Relaxed structures: P63/mmc InGaO3(11-20) on I-42m Cu2CdGeSe4(001)

1 cell of InGaO3(11-20) on 2 of Cu2CdGeSe4(001), with [1-100] along [100]; the film is strained by +0.0% and −4.3% in the plane and +2.5% along its normal. The learned potential PET-MAD placed the film on the substrate, for up to three pairs of terminations. DFT then relaxed up to 6 Å on each side of the interface, with the rest of the substrate held and the rest of the film rigid, and the same atoms of each slab alone.

The interface (8 Cd, 16 Cu, 22 Ga, 8 Ge, 22 In, 66 O and 32 Se atoms), relaxed in r2SCAN+rVV10:
174
Lattice="5.754 0 0 0 11.5081 0 0 0 53.76" pbc="T T F"
Cu 2.879 0.012 7.208
Cu 2.879 5.766 7.208
Se 4.601 1.435 7.263
Se 1.166 4.33 7.261
Se 4.601 7.189 7.263
Se 1.166 10.084 7.261
Cd 2.874 2.876 8.716
Cd 2.874 8.63 8.716
Ge 5.753 5.752 8.789
Ge 5.753 11.506 8.789
Se 1.338 1.329 10.277
Se 4.413 4.424 10.277
Se 1.338 7.083 10.277
Se 4.413 10.178 10.277
Cu 2.877 0 11.527
Cu 0 2.877 11.527
Cu 2.877 5.754 11.527
Cu 0 8.631 11.527
Se 4.204 1.55 12.79
Se 1.55 4.204 12.79
Se 4.204 7.304 12.79
Se 1.55 9.958 12.79
Cd 0 0 14.286
Ge 2.877 2.877 14.286
Cd 0 5.754 14.286
Ge 2.877 8.631 14.286
Se 1.55 1.55 15.782
Se 4.204 4.204 15.782
Se 1.55 7.304 15.782
Se 4.204 9.958 15.782
Cu 2.877 0 17.045
Cu 0 2.877 17.045
Cu 2.877 5.754 17.045
Cu 0 8.631 17.045
Se 4.427 1.327 18.309
Se 1.327 4.427 18.309
Se 4.427 7.081 18.309
Se 1.327 10.181 18.309
Ge 0 0 19.805
Cd 2.877 2.877 19.805
Ge 0 5.754 19.805
Cd 2.877 8.631 19.805
Se 1.327 1.327 21.3
Se 4.427 4.427 21.3
Se 1.327 7.081 21.3
Se 4.427 10.181 21.3
Cu 5.734 2.857 22.546
Cu 2.864 5.736 22.562
Cu 0.029 8.655 22.553
Cu 2.871 11.498 22.57
Se 4.207 1.542 23.829
Se 1.524 4.183 23.795
Se 4.188 7.336 23.762
Se 1.529 9.984 23.852
Cd 5.738 5.805 25.244
Ge 2.842 2.857 25.305
Ge 2.871 8.614 25.309
Cd 0.059 0.11 25.388
Se 4.126 4.293 26.737
Se 1.647 7.175 26.721
Se 4.179 9.99 26.803
Se 1.724 1.476 26.879
Cu 0.226 3.049 27.55
Cu 0.309 8.967 27.655
O 1.406 9.142 29.313
O 5.484 3.38 29.44
O 1.72 5.442 29.384
O 5.202 11.249 29.402
In 3.404 4.152 29.518
O 3.611 7.673 29.548
In 3.499 9.901 29.5
O 3.319 1.923 29.568
Ga 1.803 7.281 29.602
Ga 5.125 1.543 29.715
O 4.37 5.422 31.021
O 2.559 11.161 31.003
In 0.587 4.615 31.091
In 0.592 10.353 31.07
O 0.525 1.435 31.223
Ga 2.422 1.59 31.179
O 0.678 7.203 31.162
Ga 4.513 7.345 31.163
O 2.371 3.502 31.321
O 4.558 9.257 31.292
O 3.405 1.503 32.841
O 5.354 3.502 32.805
O 3.53 7.275 32.838
O 1.572 9.258 32.791
Ga 5.343 1.61 32.904
In 3.454 4.538 32.858
O 1.519 5.479 32.902
Ga 1.588 7.37 32.88
In 3.479 10.28 32.854
O 5.404 11.22 32.903
O 0.564 1.595 34.552
Ga 2.497 1.594 34.552
O 2.515 3.497 34.553
In 0.588 4.47 34.552
O 4.416 5.445 34.551
O 0.614 7.349 34.552
Ga 4.434 7.348 34.553
O 4.417 9.252 34.553
In 0.59 10.226 34.553
O 2.515 11.199 34.552
O 3.441 1.595 36.254
Ga 5.374 1.594 36.254
O 5.392 3.497 36.254
In 3.465 4.47 36.254
O 1.539 5.445 36.253
Ga 1.557 7.348 36.254
O 3.491 7.349 36.254
O 1.54 9.252 36.255
In 3.467 10.226 36.254
O 5.393 11.199 36.253
O 0.564 1.595 37.955
Ga 2.497 1.594 37.955
O 2.515 3.497 37.956
In 0.588 4.47 37.955
O 4.416 5.445 37.955
O 0.614 7.349 37.955
Ga 4.434 7.348 37.956
O 4.417 9.252 37.956
In 0.59 10.226 37.956
O 2.515 11.199 37.955
O 3.441 1.595 39.657
Ga 5.374 1.594 39.657
O 5.392 3.497 39.657
In 3.465 4.47 39.657
O 1.539 5.445 39.656
Ga 1.557 7.348 39.657
O 3.491 7.349 39.657
O 1.54 9.252 39.658
In 3.467 10.226 39.657
O 5.393 11.199 39.656
O 0.564 1.595 41.358
Ga 2.497 1.594 41.358
O 2.515 3.497 41.359
In 0.588 4.47 41.358
O 4.416 5.445 41.358
O 0.614 7.349 41.358
Ga 4.434 7.348 41.359
O 4.417 9.252 41.359
In 0.59 10.226 41.359
O 2.515 11.199 41.358
Ga 5.334 1.609 43.019
In 3.452 4.522 43.041
O 1.526 5.464 43.014
Ga 1.598 7.36 43.019
In 3.48 10.275 43.042
O 5.406 11.223 43.012
O 3.395 1.53 43.072
O 5.36 3.5 43.112
O 3.536 7.286 43.072
O 1.572 9.253 43.112
O 2.344 3.495 44.584
O 4.59 9.249 44.582
O 0.473 1.419 44.747
Ga 2.385 1.587 44.74
O 0.705 7.176 44.746
Ga 4.548 7.341 44.74
O 4.383 5.426 44.843
O 2.549 11.18 44.845
In 0.578 4.597 44.873
In 0.6 10.353 44.872
Ga 5.051 1.564 46.251
In 3.423 4.141 46.337
Ga 1.882 7.321 46.25
In 3.51 9.894 46.337
O 3.219 1.91 46.401
O 3.712 7.666 46.4
O 5.394 3.393 46.53
O 1.538 9.149 46.534
O 1.817 5.48 46.556
O 5.117 11.232 46.554

The strained slab of P63/mmc InGaO3(11-20) alone (22 Ga, 22 In and 66 O atoms), relaxed in r2SCAN+rVV10:
110
Lattice="5.754 0 0 0 11.5081 0 0 0 30.24" pbc="T T F"
O 1.809 5.483 6.519
O 5.112 11.237 6.519
O 5.389 3.397 6.554
O 1.532 9.151 6.554
O 3.221 1.912 6.678
In 3.415 4.145 6.748
O 3.7 7.666 6.678
In 3.506 9.899 6.747
Ga 5.048 1.568 6.822
Ga 1.873 7.323 6.823
In 0.571 4.603 8.208
O 4.369 5.432 8.23
In 0.596 10.357 8.207
O 2.552 11.186 8.23
O 0.472 1.42 8.324
Ga 2.381 1.59 8.333
O 0.695 7.174 8.325
Ga 4.54 7.344 8.333
O 2.341 3.496 8.493
O 4.579 9.25 8.493
O 3.39 1.531 10.004
O 5.356 3.496 9.961
In 3.446 4.526 10.036
O 3.53 7.285 10.003
O 1.564 9.251 9.961
In 3.474 10.279 10.036
Ga 5.33 1.608 10.052
O 1.516 5.472 10.062
Ga 1.59 7.363 10.053
O 5.404 11.225 10.062
O 0.558 1.596 11.717
Ga 2.491 1.595 11.717
O 2.509 3.499 11.718
In 0.582 4.471 11.718
O 4.411 5.447 11.717
Ga 4.429 7.35 11.718
O 0.608 7.35 11.717
O 4.411 9.253 11.718
In 0.584 10.227 11.718
O 2.51 11.2 11.717
O 3.435 1.596 13.419
Ga 5.369 1.595 13.419
O 5.386 3.499 13.419
In 3.459 4.471 13.419
O 1.534 5.447 13.418
Ga 1.552 7.35 13.419
O 3.485 7.35 13.419
O 1.534 9.253 13.42
In 3.461 10.227 13.419
O 5.387 11.2 13.418
O 0.558 1.596 15.12
Ga 2.491 1.595 15.12
O 2.509 3.499 15.121
In 0.582 4.471 15.121
O 4.411 5.447 15.12
Ga 4.429 7.35 15.121
O 0.608 7.35 15.12
O 4.411 9.253 15.121
In 0.584 10.227 15.121
O 2.51 11.2 15.12
O 3.435 1.596 16.822
Ga 5.369 1.595 16.822
O 5.386 3.499 16.823
In 3.459 4.471 16.822
O 1.534 5.447 16.821
Ga 1.552 7.35 16.822
O 3.485 7.35 16.822
O 1.534 9.253 16.823
In 3.461 10.227 16.822
O 5.387 11.2 16.822
O 0.558 1.596 18.523
Ga 2.491 1.595 18.524
O 2.509 3.499 18.524
In 0.582 4.471 18.524
O 4.411 5.447 18.523
Ga 4.429 7.35 18.524
O 0.608 7.35 18.524
O 4.411 9.253 18.524
In 0.584 10.227 18.524
O 2.51 11.2 18.523
O 3.39 1.532 20.237
Ga 5.328 1.61 20.184
In 3.446 4.523 20.206
O 1.52 5.466 20.179
O 3.53 7.288 20.237
Ga 1.592 7.362 20.184
In 3.474 10.277 20.207
O 5.4 11.224 20.177
O 5.354 3.502 20.277
O 1.566 9.254 20.277
O 2.338 3.496 21.749
O 4.584 9.25 21.747
O 0.467 1.421 21.912
Ga 2.379 1.589 21.906
O 0.699 7.177 21.912
Ga 4.543 7.342 21.905
In 0.572 4.598 22.038
O 4.378 5.428 22.009
In 0.594 10.355 22.038
O 2.543 11.182 22.01
Ga 5.045 1.565 23.416
Ga 1.876 7.322 23.415
In 3.417 4.142 23.502
In 3.505 9.895 23.502
O 3.213 1.912 23.567
O 3.707 7.667 23.565
O 5.388 3.395 23.695
O 1.812 5.482 23.721
O 1.532 9.151 23.699
O 5.111 11.234 23.719
